Relaxed surfaces of TiAl (P4/mmm)

Miller indices refer to the conventional cell with roughly a = 2.8 Å, c = 4.0 Å. A slab's termination, or an adsorbate's site, needn't be the most stable one. Unless it was free, the lattice is the bulk crystal's, which may come from another functional.

A (101) slab (7 Al and 7 Ti atoms), relaxed in PBEsol:
14
Lattice="2.7958 0 0 0 4.91 0 0 0 28.4898" pbc="T T F"
Al 1.398 2.352 7.297
Ti 0 4.818 7.442
Al 1.398 0.815 9.648
Ti 0 3.268 9.665
Ti 0 1.697 11.946
Al 1.398 4.151 11.953
Ti 0 0.134 14.245
Al 1.398 2.589 14.245
Al 1.398 1.026 16.536
Ti 0 3.481 16.544
Ti 0 1.909 18.825
Al 1.398 4.363 18.842
Ti 0 0.36 21.048
Al 1.398 2.826 21.193

A (110) slab (8 Al and 8 Ti atoms), relaxed in PBEsol:
16
Lattice="3.9539 0 0 0 4.0362 0 0 0 28.5387" pbc="T T F"
Ti 0 0 7.42
Al 1.977 2.018 7.381
Al 0 2.018 9.306
Ti 1.977 0 9.357
Ti 0 0 11.315
Al 1.977 2.018 11.315
Ti 1.977 0 13.278
Al 0 2.018 13.289
Ti 0 0 15.26
Al 1.977 2.018 15.25
Ti 1.977 0 17.224
Al 0 2.018 17.224
Ti 0 0 19.182
Al 1.977 2.018 19.233
Ti 1.977 0 21.119
Al 0 2.018 21.158

A (001) slab (4 Al and 4 Ti atoms), relaxed in PBEsol with the first 4 atoms held:
8
Lattice="2.7958 0 0 0 2.7958 0 0 0 28.8267" pbc="T T F"
Ti 0 0 11.386
Al 1.398 1.398 13.404
Ti 0 0 15.422
Al 1.398 1.398 17.441
Ti 0 0 7.431
Al 1.398 1.398 9.357
Ti 0 0 19.49
Al 1.398 1.398 21.38

A (312) slab (15 Al and 15 Ti atoms), relaxed in PBEsol:
30
Lattice="5.6502 0 0 0.1164 6.8952 0 0 0 26.0374" pbc="T T F"
Al 2.94 0.042 7.436
Ti 0.083 0.01 7.536
Al 1.496 2.318 8.09
Ti 4.329 2.255 8.221
Al 5.726 4.584 8.945
Ti 2.903 4.599 8.965
Ti 1.532 6.871 9.811
Al 4.356 6.872 9.812
Al 2.844 2.288 10.571
Ti 5.664 2.285 10.6
Al 1.451 4.557 11.385
Ti 4.263 4.566 11.412
Al 5.716 6.85 12.223
Ti 2.886 6.857 12.225
Ti 1.383 2.244 13.019
Al 4.209 2.244 13.019
Al 2.818 4.534 13.814
Ti 5.647 4.526 13.812
Ti 4.27 6.817 14.626
Al 1.433 6.826 14.652
Ti 2.753 2.203 15.437
Al 5.573 2.2 15.467
Ti 1.352 4.512 16.227
Al 4.177 4.511 16.226
Al 2.808 6.799 17.092
Ti 5.63 6.785 17.072
Ti 4.088 2.232 17.817
Al 1.271 2.169 17.948
Ti 2.683 4.477 18.501
Al 5.477 4.446 18.601

A (312) slab (30 Al and 30 Ti atoms), relaxed in PBEsol:
60
Lattice="5.6502 0 0 0.2327 13.7905 0 0 0 26.8473" pbc="T T F"
Al 2.957 0.062 7.428
Ti 0.108 0.02 7.539
Al 1.509 2.328 8.098
Ti 4.343 2.271 8.244
Al 1.662 9.229 8.241
Ti 4.446 9.178 8.324
Al 0.118 4.615 8.901
Al 0.199 11.474 8.944
Ti 2.927 4.556 9.015
Ti 3.046 11.505 8.975
Al 4.32 6.879 9.747
Ti 1.501 6.9 9.779
Ti 1.661 13.764 9.813
Al 4.489 13.765 9.815
Al 2.858 2.285 10.581
Ti 5.679 2.268 10.61
Al 2.954 9.169 10.614
Ti 5.775 9.18 10.611
Al 1.457 4.575 11.365
Ti 4.284 4.581 11.377
Al 1.569 11.456 11.402
Ti 4.377 11.463 11.436
Ti 2.864 6.848 12.235
Al 5.707 6.85 12.191
Al 5.841 13.744 12.226
Ti 3.018 13.763 12.215
Ti 1.399 2.249 13.007
Al 4.225 2.249 13.013
Ti 1.486 9.141 13.046
Al 4.314 9.138 13.037
Al 2.836 4.535 13.81
Ti 5.664 4.532 13.801
Al 2.925 11.425 13.834
Ti 5.751 11.424 13.84
Ti 4.286 6.826 14.612
Al 1.542 13.72 14.622
Ti 4.365 13.701 14.632
Al 1.443 6.824 14.656
Ti 2.773 2.211 15.412
Al 5.581 2.218 15.445
Ti 2.866 9.092 15.47
Al 5.693 9.098 15.482
Ti 1.375 4.494 16.236
Al 4.196 4.504 16.234
Ti 1.471 11.406 16.238
Al 4.292 11.389 16.266
Al 2.894 13.699 17.032
Ti 5.722 13.7 17.035
Al 2.83 6.795 17.1
Ti 5.649 6.774 17.068
Ti 4.223 9.118 17.833
Al 1.301 2.2 17.904
Ti 4.104 2.168 17.872
Al 1.382 9.058 17.946
Ti 2.703 4.496 18.523
Al 5.488 4.444 18.606
Ti 2.807 11.402 18.603
Al 5.641 11.345 18.75
Ti 1.392 13.654 19.309
Al 4.193 13.611 19.419

A (211) slab (26 Al and 26 Ti atoms), relaxed in PBEsol:
52
Lattice="5.6502 0 0 -2.6505 9.3505 0 0 0 30.2264" pbc="T T F"
Al 0.326 9.329 7.457
Ti -2.528 9.288 7.555
Al 1.504 2.143 8.471
Ti 4.331 2.046 8.597
Ti 0.129 6.797 8.601
Al 2.955 6.793 8.591
Al 0.045 4.245 9.684
Ti 2.865 4.259 9.723
Ti -1.192 8.909 9.789
Al 1.611 8.878 9.775
Ti 0.029 1.69 10.931
Al 2.857 1.7 10.918
Al -1.339 6.338 10.926
Ti 1.456 6.334 10.961
Al 1.447 3.793 12.109
Ti 4.269 3.799 12.128
Ti 0.116 8.465 12.155
Al 2.947 8.463 12.151
Ti 1.401 1.237 13.301
Al 4.223 1.236 13.325
Al 0.055 5.903 13.327
Ti 2.877 5.903 13.335
Ti 0.017 3.346 14.514
Al 2.835 3.343 14.521
Al -1.337 8.027 14.519
Ti 1.48 8.011 14.527
Al -0.068 0.785 15.706
Ti 2.75 0.782 15.713
Ti -1.363 5.468 15.7
Al 1.453 5.452 15.707
Ti 1.366 2.891 16.925
Al 4.195 2.892 16.901
Al 0.062 7.576 16.899
Ti 2.889 7.576 16.892
Al 1.32 0.335 18.117
Ti 4.148 0.329 18.098
Ti 0 5.014 18.071
Al 2.819 5.016 18.076
Al -0.09 2.428 19.309
Ti 2.738 2.438 19.296
Ti -1.339 7.144 19.265
Al 1.455 7.141 19.3
Ti 1.308 4.57 20.437
Al 4.156 4.601 20.452
Al 0.072 9.234 20.542
Ti 2.901 9.219 20.503
Ti 4.086 2.082 21.629
Ti -0.013 6.681 21.625
Al 2.812 6.686 21.635
Al 1.263 1.986 21.756
Ti 2.645 4.191 22.671
Al -0.209 4.15 22.769

A (321) slab (15 Al and 15 Ti atoms), relaxed in PBEsol:
30
Lattice="5.6502 0 0 -1.2671 7.3327 0 0 0 25.361" pbc="T T F"
Al 1.688 7.295 7.431
Ti -1.176 7.227 7.494
Ti 1.488 4.622 8.156
Al 4.312 4.613 8.151
Al 1.447 1.906 8.797
Ti 4.284 1.9 8.871
Al 2.976 6.485 9.649
Ti 0.169 6.521 9.667
Al 0.035 3.785 10.378
Ti 2.825 3.763 10.417
Al 2.851 1.07 11.142
Ti 0.027 1.091 11.159
Ti 1.484 5.671 11.948
Al 4.314 5.672 11.927
Al 1.442 2.959 12.68
Ti 4.267 2.959 12.68
Ti 1.399 0.246 13.413
Al 4.219 0.246 13.434
Al 0.032 4.847 14.219
Ti 2.856 4.827 14.202
Ti 0.058 2.155 14.944
Al 2.848 2.133 14.983
Ti 1.448 6.73 15.694
Al 4.29 6.766 15.712
Ti 4.249 4.017 16.49
Al 1.436 4.012 16.564
Ti 1.395 1.296 17.205
Al 4.222 1.304 17.21
Al -0.072 5.956 17.93
Ti 2.793 6.023 17.867

A (105) slab (15 Al and 15 Ti atoms), relaxed in PBEsol with the first 10 atoms held:
30
Lattice="2.7958 0 0 0 14.5502 0 0 0 27.109" pbc="T T F"
Ti 0 4.925 12.003
Al 1.398 12.2 12.003
Ti 0 2.239 12.779
Al 1.398 9.514 12.779
Al 1.398 6.828 13.554
Ti 0 14.103 13.554
Al 1.398 4.142 14.33
Ti 0 11.417 14.33
Al 1.398 1.456 15.106
Ti 0 8.731 15.106
Al 1.398 13.861 7.451
Al 1.398 11.163 8.213
Ti 0 1.093 8.973
Al 1.398 8.441 8.992
Ti 0 12.988 9.698
Al 1.398 5.748 9.8
Al 1.398 3.044 10.392
Ti 0 10.309 10.424
Ti 0 7.617 11.189
Al 1.398 0.342 11.257
Ti 0 6.012 15.889
Al 1.398 13.327 15.882
Ti 0 3.338 16.588
Al 1.398 10.641 16.641
Ti 0 0.635 17.355
Al 1.398 7.938 17.382
Ti 0 12.506 18.107
Al 1.398 5.187 18.285
Ti 0 9.828 18.852
Ti 0 7.187 19.54

A (321) slab (30 Al and 30 Ti atoms), relaxed in PBEsol:
60
Lattice="5.6502 0 0 -2.5342 14.6655 0 0 0 26.1225" pbc="T T F"
Al 0.459 14.605 7.437
Ti -2.405 14.525 7.501
Ti 1.552 4.534 8.239
Al 4.421 4.617 8.179
Ti 0.261 11.927 8.19
Al 3.083 11.907 8.17
Al 1.49 1.874 8.814
Ti 4.333 1.884 8.867
Al 0.137 9.247 8.892
Ti 2.959 9.248 8.915
Ti 0.126 6.531 9.626
Al 2.931 6.524 9.567
Al 1.737 13.807 9.649
Ti -1.076 13.839 9.677
Al 0.08 3.784 10.4
Ti 2.893 3.792 10.398
Al -1.218 11.097 10.392
Ti 1.599 11.096 10.452
Al 2.864 1.078 11.137
Al 1.53 8.39 11.141
Ti 0.022 1.067 11.176
Ti -1.313 8.401 11.165
Ti 1.488 5.688 11.934
Al 4.322 5.684 11.898
Ti 0.253 13.015 11.933
Al 3.074 13.004 11.93
Al 1.459 2.965 12.679
Ti 4.282 2.964 12.675
Al 0.147 10.281 12.692
Ti 2.97 10.283 12.715
Ti 1.413 0.248 13.407
Al 4.236 0.25 13.431
Ti 0.101 7.567 13.447
Al 2.924 7.566 13.444
Al 0.061 4.846 14.225
Ti 2.895 4.842 14.189
Al -1.225 12.193 14.192
Ti 1.596 12.181 14.19
Ti -1.289 9.463 14.947
Ti 0.046 2.13 14.957
Al 2.853 2.141 14.981
Al 1.52 9.453 14.985
Ti 1.49 6.739 15.725
Al 4.304 6.746 15.723
Ti 0.25 14.1 15.67
Al 3.067 14.099 15.73
Ti 2.925 11.357 16.446
Ti 4.257 4 16.496
Al 0.112 11.389 16.474
Al 1.452 4.007 16.555
Ti 1.424 1.283 17.208
Al 4.246 1.283 17.231
Ti 0.05 8.647 17.256
Al 2.893 8.657 17.309
Al -0.038 5.914 17.944
Ti 2.831 5.996 17.883
Ti 1.588 13.27 17.932
Al -1.234 13.29 17.953
Ti -1.396 10.671 18.622
Al 1.39 10.592 18.686

A (213) slab (15 Al and 15 Ti atoms), relaxed in PBEsol:
30
Lattice="5.6502 0 0 1.3834 6.0967 0 0 0 27.5224" pbc="T T F"
Al 4.197 6.069 7.383
Ti 6.972 6.088 7.495
Al 2.803 3.859 8.182
Ti 5.654 3.87 8.318
Al 1.431 1.601 9.105
Ti 4.287 1.601 9.244
Al 1.433 5.429 10.105
Ti 4.25 5.45 10.114
Ti 2.845 3.169 10.982
Al 5.683 3.206 11.019
Ti 1.458 0.953 11.914
Al 4.299 0.941 11.95
Ti 1.482 4.787 12.832
Al 4.309 4.786 12.851
Al 2.941 2.538 13.761
Ti 5.767 2.538 13.761
Al 1.574 0.289 14.672
Ti 4.401 0.288 14.69
Al 1.584 4.135 15.572
Ti 4.425 4.123 15.608
Ti 3.037 1.907 16.541
Al 5.851 1.869 16.503
Ti 3.016 5.722 17.408
Al 5.834 5.744 17.417
Ti 1.595 3.474 18.278
Al 4.451 3.474 18.417
Ti 5.879 1.206 19.205
Al 3.08 1.217 19.34
Ti 5.945 5.084 20.027
Al 3.07 5.103 20.14

A (302) slab (30 Al and 30 Ti atoms), relaxed in PBEsol:
60
Lattice="2.7958 0 0 0 26.6747 0 0 0 27.3913" pbc="T T F"
Al 1.398 1.166 7.455
Ti 0 25.511 7.908
Ti 0 12.059 7.957
Al 1.398 23.015 8.147
Al 1.398 9.672 8.159
Ti 0 7.289 8.722
Ti 0 20.624 8.693
Al 1.398 4.841 8.956
Al 1.398 18.16 8.976
Ti 0 2.438 9.486
Ti 0 15.775 9.506
Al 1.398 0.045 9.946
Al 1.398 13.38 9.902
Ti 0 10.958 10.34
Ti 0 24.295 10.343
Al 1.398 8.54 10.745
Al 1.398 21.883 10.713
Ti 0 6.118 11.169
Ti 0 19.475 11.161
Al 1.398 3.721 11.568
Al 1.398 17.058 11.552
Ti 0 1.316 12.049
Ti 0 14.643 12.01
Al 1.398 12.227 12.441
Al 1.398 25.564 12.453
Ti 0 23.129 12.833
Ti 0 9.8 12.85
Al 1.398 7.39 13.279
Al 1.398 20.723 13.263
Ti 0 4.982 13.697
Ti 0 18.324 13.694
Al 1.398 2.583 14.128
Al 1.398 15.916 14.112
Ti 0 13.507 14.541
Ti 0 0.177 14.558
Al 1.398 11.079 14.95
Al 1.398 24.417 14.938
Ti 0 21.991 15.342
Ti 0 8.663 15.381
Al 1.398 6.248 15.839
Al 1.398 19.586 15.823
Ti 0 3.831 16.23
Ti 0 17.188 16.222
Al 1.398 14.767 16.646
Al 1.398 1.423 16.678
Ti 0 25.686 17.048
Ti 0 12.348 17.052
Al 1.398 23.261 17.445
Al 1.398 9.926 17.489
Ti 0 7.531 17.885
Ti 0 20.869 17.905
Al 1.398 5.146 18.415
Al 1.398 18.465 18.435
Ti 0 2.683 18.698
Ti 0 16.017 18.669
Al 1.398 0.291 19.244
Al 1.398 13.634 19.232
Ti 0 11.247 19.434
Ti 0 24.47 19.483
Al 1.398 22.141 19.936

A (104) slab (15 Al and 15 Ti atoms), relaxed in PBEsol with the first 14 atoms held:
30
Lattice="2.7958 0 0 0 11.8894 0 0 0 29.4115" pbc="T T F"
Al 1.398 6 11.621
Ti 0 10.63 12.096
Al 1.398 3.37 12.57
Ti 0 8 13.045
Al 1.398 0.74 13.519
Ti 0 5.37 13.994
Al 1.398 10 14.468
Ti 0 2.74 14.943
Al 1.398 7.37 15.418
Ti 0 0.111 15.892
Al 1.398 4.74 16.367
Ti 0 9.37 16.841
Al 1.398 2.111 17.316
Ti 0 6.74 17.79
Ti 0 11.869 7.565
Ti 0 9.288 8.424
Al 1.398 2.063 8.685
Ti 0 6.675 9.329
Al 1.398 11.268 9.772
Ti 0 4.022 10.258
Al 1.398 8.621 10.685
Ti 0 1.399 11.122
Al 1.398 11.359 18.234
Ti 0 4.092 18.755
Al 1.398 8.717 19.276
Ti 0 1.472 19.648
Al 1.398 6.045 20.05
Ti 0 10.763 20.555
Al 1.398 3.391 21.02
Al 1.398 0.76 21.96

A (211) slab (13 Al and 13 Ti atoms), relaxed in PBEsol:
26
Lattice="4.91 0 0 -1.7259 5.3801 0 0 0 29.0321" pbc="T T F"
Al 3.987 2.792 7.425
Ti 0.032 0.091 7.5
Al 2.462 0.752 8.51
Ti 1.559 3.456 8.542
Ti -0.007 1.465 9.754
Al -0.871 4.166 9.754
Al 2.447 2.188 10.924
Ti 1.595 4.863 10.961
Al 0.863 0.225 12.137
Ti -0.009 2.912 12.13
Ti 3.322 0.942 13.32
Al 2.45 3.631 13.327
Al 0.863 1.669 14.516
Ti 0 4.359 14.516
Ti 3.314 2.395 15.712
Al 2.46 5.086 15.705
Ti 1.735 0.425 16.902
Al 0.863 3.112 16.895
Al 4.189 1.149 18.108
Ti 3.315 3.854 18.071
Ti 1.733 1.872 19.278
Al 0.871 4.551 19.278
Al -0.736 2.586 20.523
Ti -1.559 5.261 20.49
Ti 1.694 3.247 21.532
Al 2.649 0.545 21.608

A (302) slab (15 Al and 15 Ti atoms), relaxed in PBEsol with the first 12 atoms held:
30
Lattice="2.7958 0 0 0 13.3374 0 0 0 26.9683" pbc="T T F"
Ti 0 6.157 11.157
Al 1.398 3.738 11.58
Ti 0 1.32 12.003
Al 1.398 12.239 12.427
Ti 0 9.821 12.85
Al 1.398 7.403 13.273
Ti 0 4.984 13.696
Al 1.398 2.566 14.119
Ti 0 0.148 14.542
Al 1.398 11.067 14.965
Ti 0 8.649 15.388
Al 1.398 6.231 15.811
Al 1.398 1.183 7.431
Ti 0 12.185 7.879
Al 1.398 9.696 8.141
Ti 0 7.31 8.701
Al 1.398 4.867 8.963
Ti 0 2.46 9.467
Al 1.398 0.059 9.913
Ti 0 10.977 10.331
Al 1.398 8.571 10.726
Ti 0 3.827 16.219
Al 1.398 1.412 16.649
Ti 0 12.333 17.062
Al 1.398 9.907 17.498
Ti 0 7.504 17.871
Al 1.398 5.127 18.397
Ti 0 2.662 18.671
Al 1.398 0.284 19.233
Ti 0 11.234 19.441

A (105) slab (15 Al and 15 Ti atoms), relaxed in PBEsol:
30
Lattice="2.7958 0 0 0 14.5502 0 0 0 25.5578" pbc="T T F"
Ti 0 6.392 7.533
Al 1.398 13.922 7.476
Ti 0 3.822 8.229
Al 1.398 11.191 8.21
Al 1.398 8.399 8.77
Ti 0 1.155 8.999
Al 1.398 5.687 9.71
Ti 0 13.01 9.689
Ti 0 10.287 10.389
Al 1.398 3.033 10.47
Ti 0 7.631 11.161
Al 1.398 0.33 11.268
Ti 0 4.933 11.995
Al 1.398 12.175 12.023
Ti 0 2.239 12.779
Al 1.398 9.514 12.779
Al 1.398 6.854 13.535
Ti 0 14.096 13.563
Al 1.398 4.149 14.29
Ti 0 11.398 14.397
Al 1.398 1.445 15.088
Ti 0 8.742 15.169
Al 1.398 13.341 15.848
Ti 0 6.019 15.869
Ti 0 3.324 16.559
Al 1.398 10.629 16.788
Ti 0 0.657 17.329
Al 1.398 7.838 17.348
Ti 0 12.636 18.025
Al 1.398 5.106 18.082

A (203) slab (15 Al and 15 Ti atoms), relaxed in PBEsol with the first 12 atoms held:
30
Lattice="2.7958 0 0 0 11.641 0 0 0 28.756" pbc="T T F"
Al 1.398 10.019 11.712
Ti 0 0.784 12.197
Al 1.398 3.191 12.682
Ti 0 5.598 13.166
Al 1.398 8.004 13.651
Ti 0 10.411 14.136
Al 1.398 1.177 14.62
Ti 0 3.583 15.105
Al 1.398 5.99 15.59
Ti 0 8.397 16.074
Al 1.398 10.803 16.559
Ti 0 1.569 17.044
Ti 0 0.018 7.509
Al 1.398 2.385 7.78
Ti 0 4.795 8.396
Al 1.398 7.215 8.672
Ti 0 9.665 9.357
Al 1.398 0.405 9.788
Ti 0 2.791 10.258
Al 1.398 5.214 10.729
Ti 0 7.615 11.184
Al 1.398 3.976 17.525
Ti 0 6.382 17.995
Al 1.398 8.779 18.484
Ti 0 11.212 18.955
Al 1.398 1.98 19.559
Ti 0 4.395 19.877
Al 1.398 6.77 20.504
Ti 0 9.179 20.835
Al 1.398 11.451 21.35

A (203) slab (30 Al and 30 Ti atoms), relaxed in PBEsol:
60
Lattice="2.7958 0 0 0 23.2821 0 0 0 29.2407" pbc="T T F"
Ti 0 23.248 7.57
Al 1.398 2.334 7.829
Al 1.398 14.235 7.827
Ti 0 4.724 8.421
Ti 0 16.515 8.382
Al 1.398 7.149 8.734
Al 1.398 18.913 8.658
Ti 0 9.558 9.335
Ti 0 21.307 9.419
Al 1.398 11.992 9.58
Al 1.398 0.384 9.848
Ti 0 14.409 10.216
Ti 0 2.76 10.311
Al 1.398 16.855 10.723
Al 1.398 5.172 10.761
Ti 0 7.577 11.233
Ti 0 19.248 11.193
Al 1.398 9.988 11.669
Al 1.398 21.636 11.784
Ti 0 12.398 12.092
Ti 0 0.754 12.252
Al 1.398 14.814 12.627
Al 1.398 3.171 12.738
Ti 0 17.23 13.139
Ti 0 5.586 13.183
Al 1.398 7.992 13.641
Al 1.398 19.637 13.66
Ti 0 10.392 14.074
Ti 0 22.057 14.198
Al 1.398 12.809 14.55
Al 1.398 1.186 14.69
Ti 0 15.22 15.043
Ti 0 3.602 15.166
Al 1.398 6.003 15.599
Al 1.398 17.64 15.581
Ti 0 8.409 16.058
Ti 0 20.046 16.101
Al 1.398 10.823 16.503
Al 1.398 22.463 16.613
Ti 0 13.241 16.989
Ti 0 1.596 17.149
Al 1.398 15.641 17.456
Al 1.398 4.007 17.572
Ti 0 6.417 18.008
Ti 0 18.028 18.048
Al 1.398 8.822 18.48
Al 1.398 20.421 18.518
Ti 0 11.235 18.93
Ti 0 22.868 19.025
Al 1.398 13.61 19.393
Al 1.398 2.002 19.661
Ti 0 15.969 19.822
Ti 0 4.436 19.906
Al 1.398 6.845 20.507
Al 1.398 18.363 20.583
Ti 0 9.27 20.819
Ti 0 20.762 20.858
Al 1.398 11.66 21.411
Al 1.398 23.042 21.413
Ti 0 14.029 21.67

A (213) slab (30 Al and 30 Ti atoms), relaxed in PBEsol:
60
Lattice="5.6502 0 0 2.7669 12.1934 0 0 0 28.4383" pbc="T T F"
Al 5.568 12.181 7.39
Ti 5.598 0.003 7.507
Al 4.185 9.953 8.21
Al 2.84 3.832 8.271
Ti 7.026 9.991 8.323
Ti 5.624 3.818 8.38
Al 1.429 1.614 9.136
Al 2.822 7.69 9.068
Ti 5.665 7.742 9.218
Ti 4.294 1.59 9.286
Al 1.428 5.456 10.001
Ti 4.286 5.42 10.139
Al 2.816 11.524 10.122
Ti 5.632 11.565 10.122
Ti 2.826 3.194 10.994
Al 5.679 3.197 11.035
Ti 4.269 9.277 11.029
Al 7.09 9.289 11.001
Ti 1.452 0.949 11.944
Ti 2.85 7.019 11.863
Al 5.689 7.044 11.908
Al 4.291 0.95 11.976
Ti 1.456 4.795 12.823
Ti 2.864 10.887 12.842
Al 4.297 4.782 12.859
Al 5.694 10.888 12.855
Ti 7.14 8.632 13.732
Al 2.933 2.543 13.779
Ti 5.759 2.543 13.782
Al 4.317 8.627 13.752
Al 1.566 0.295 14.687
Ti 4.393 0.291 14.707
Al 2.95 6.379 14.66
Ti 5.774 6.379 14.657
Al 1.586 4.14 15.579
Ti 4.427 4.127 15.615
Al 2.956 10.227 15.583
Ti 5.786 10.229 15.597
Al 5.844 1.878 16.53
Ti 4.431 7.973 16.494
Al 7.242 7.972 16.462
Ti 3.033 1.903 16.576
Ti 3.057 5.728 17.444
Al 5.854 5.725 17.404
Ti 4.381 11.838 17.409
Al 7.21 11.826 17.438
Ti 1.597 3.502 18.299
Ti 3.018 9.55 18.316
Al 5.833 9.591 18.316
Al 4.455 3.466 18.437
Ti 5.868 1.18 19.22
Ti 7.239 7.332 19.153
Al 4.454 7.308 19.302
Al 3.061 1.232 19.37
Ti 5.909 5.104 20.058
Ti 7.274 11.124 20.115
Al 3.043 5.091 20.167
Al 4.465 11.163 20.229
Ti 5.935 8.919 20.931
Al 3.082 8.935 21.048

A (103) slab (13 Al and 13 Ti atoms), relaxed in PBEsol with the first 12 atoms held:
26
Lattice="2.7958 0 0 0 9.3081 0 0 0 30.4603" pbc="T T F"
Ti 0 3.5 12.199
Al 1.398 8.154 12.199
Ti 0 0.981 13.412
Al 1.398 5.635 13.412
Al 1.398 3.116 14.624
Ti 0 7.77 14.624
Al 1.398 0.596 15.836
Ti 0 5.251 15.836
Ti 0 2.731 17.049
Al 1.398 7.385 17.049
Ti 0 0.212 18.261
Al 1.398 4.866 18.261
Al 1.398 9.032 7.445
Ti 0 1.736 8.66
Al 1.398 6.51 8.651
Al 1.398 3.905 9.688
Ti 0 8.549 9.809
Al 1.398 1.375 11.017
Ti 0 6.014 10.969
Al 1.398 2.343 19.467
Ti 0 6.973 19.499
Ti 0 4.444 20.635
Al 1.398 9.121 20.642
Ti 0 1.909 21.8
Al 1.398 6.564 21.986
Ti 0 8.755 22.898

A (100) slab (12 Al and 12 Ti atoms), relaxed in PBEsol:
24
Lattice="2.7958 0 0 0 8.0724 0 0 0 31.475" pbc="T T F"
Al 1.398 6.054 7.461
Ti 0 4.062 8.814
Ti 0 8.047 8.814
Al 1.398 2.018 10.121
Al 1.398 6.054 10.167
Ti 0 0.004 11.562
Ti 0 4.032 11.562
Al 1.398 2.018 12.943
Al 1.398 6.054 12.957
Ti 0 0.003 14.344
Ti 0 4.033 14.344
Al 1.398 2.018 15.737
Al 1.398 6.054 15.738
Ti 0 4.039 17.131
Ti 0 8.07 17.131
Al 1.398 2.018 18.518
Al 1.398 6.054 18.532
Ti 0 4.04 19.913
Ti 0 8.068 19.913
Al 1.398 2.018 21.308
Al 1.398 6.054 21.354
Ti 0 0.026 22.661
Ti 0 4.011 22.661
Al 1.398 2.018 24.014

A (112) slab (22 Al and 22 Ti atoms), relaxed in PBEsol:
44
Lattice="5.6502 0 0 0 7.9078 0 0 0 30.2347" pbc="T T F"
Al 2.784 0 7.436
Ti 5.562 0.001 7.533
Al 1.418 2.002 8.68
Al 1.417 5.906 8.681
Ti 4.259 1.973 8.827
Ti 4.259 5.934 8.829
Al 0.044 3.954 10.108
Al 0.05 0 10.2
Ti 2.886 0.001 10.215
Ti 2.897 3.953 10.215
Ti 1.458 2 11.568
Al 4.299 1.974 11.595
Ti 1.458 5.909 11.57
Al 4.298 5.934 11.595
Ti 0.087 0 12.998
Al 2.91 0.001 13.005
Ti 0.074 3.954 12.986
Al 2.911 3.953 13.007
Al 1.547 1.976 14.409
Ti 4.372 1.978 14.418
Al 1.548 5.931 14.408
Ti 4.371 5.93 14.413
Al 0.185 -0.001 15.826
Ti 3.011 0.001 15.821
Al 0.186 3.955 15.825
Ti 3.01 3.953 15.816
Ti 1.658 1.977 17.249
Al 4.472 1.978 17.228
Ti 1.646 5.931 17.237
Al 4.472 5.93 17.229
Al 3.084 3.957 18.639
Al 3.085 7.905 18.64
Ti 0.274 0.022 18.664
Ti 0.275 3.931 18.666
Ti 4.486 1.978 20.02
Al 1.683 5.931 20.034
Ti 4.497 5.93 20.019
Al 1.689 1.977 20.127
Ti 3.123 3.957 21.408
Ti 3.124 7.904 21.405
Al 0.316 0.025 21.554
Al 0.314 3.929 21.555
Ti 1.82 5.93 22.701
Al 4.598 5.931 22.799

A (104) slab (15 Al and 15 Ti atoms), relaxed in PBEsol with the first 12 atoms held:
30
Lattice="2.7958 0 0 0 11.8894 0 0 0 28.4623" pbc="T T F"
Al 1.398 6 11.621
Ti 0 10.63 12.096
Al 1.398 3.37 12.57
Ti 0 8 13.045
Al 1.398 0.74 13.519
Ti 0 5.37 13.994
Al 1.398 10 14.468
Ti 0 2.74 14.943
Al 1.398 7.37 15.418
Ti 0 0.111 15.892
Al 1.398 4.74 16.367
Ti 0 9.37 16.841
Ti 0 11.835 7.555
Al 1.398 4.815 7.93
Ti 0 9.307 8.404
Al 1.398 2.038 8.661
Ti 0 6.694 9.315
Al 1.398 11.258 9.772
Ti 0 3.997 10.159
Al 1.398 8.649 10.687
Ti 0 1.394 11.108
Al 1.398 2.109 17.279
Ti 0 6.741 17.813
Al 1.398 11.36 18.223
Ti 0 4.08 18.735
Al 1.398 8.717 19.294
Ti 0 1.457 19.592
Al 1.398 6.01 20.071
Ti 0 10.747 20.445
Al 1.398 3.344 21.011

A (104) slab (30 Al and 30 Ti atoms), relaxed in PBEsol:
60
Lattice="2.7958 0 0 0 23.7788 0 0 0 28.9369" pbc="T T F"
Ti 0 23.701 7.541
Al 1.398 4.788 7.918
Al 1.398 16.68 7.911
Ti 0 21.174 8.39
Ti 0 9.211 8.492
Al 1.398 2.011 8.648
Al 1.398 14.001 8.83
Ti 0 18.566 9.317
Ti 0 6.627 9.364
Al 1.398 11.272 9.6
Al 1.398 23.125 9.761
Ti 0 3.971 10.143
Ti 0 15.927 10.178
Al 1.398 8.606 10.716
Al 1.398 20.529 10.683
Ti 0 1.375 11.09
Ti 0 13.257 11.084
Al 1.398 17.89 11.638
Al 1.398 5.95 11.666
Ti 0 10.619 12.024
Ti 0 22.507 12.095
Al 1.398 15.258 12.537
Al 1.398 3.355 12.555
Ti 0 19.874 13.04
Ti 0 7.969 13.052
Al 1.398 0.742 13.499
Al 1.398 12.616 13.485
Ti 0 5.36 14.038
Ti 0 17.252 13.99
Al 1.398 10 14.468
Al 1.398 21.889 14.468
Ti 0 2.748 14.947
Ti 0 14.64 14.899
Al 1.398 19.258 15.438
Al 1.398 7.384 15.452
Ti 0 0.126 15.897
Ti 0 12.031 15.885
Al 1.398 4.742 16.399
Al 1.398 16.645 16.382
Ti 0 21.272 16.842
Ti 0 9.381 16.913
Al 1.398 2.11 17.299
Al 1.398 14.05 17.271
Ti 0 18.625 17.847
Ti 0 6.743 17.853
Al 1.398 11.394 18.221
Al 1.398 23.25 18.254
Ti 0 4.073 18.759
Ti 0 16.029 18.794
Al 1.398 20.654 19.176
Al 1.398 8.728 19.337
Ti 0 1.434 19.62
Ti 0 13.373 19.573
Al 1.398 5.999 20.107
Al 1.398 17.989 20.289
Ti 0 10.789 20.444
Ti 0 22.605 20.547
Al 1.398 3.32 21.026
Al 1.398 15.212 21.019
Ti 0 20.077 21.396
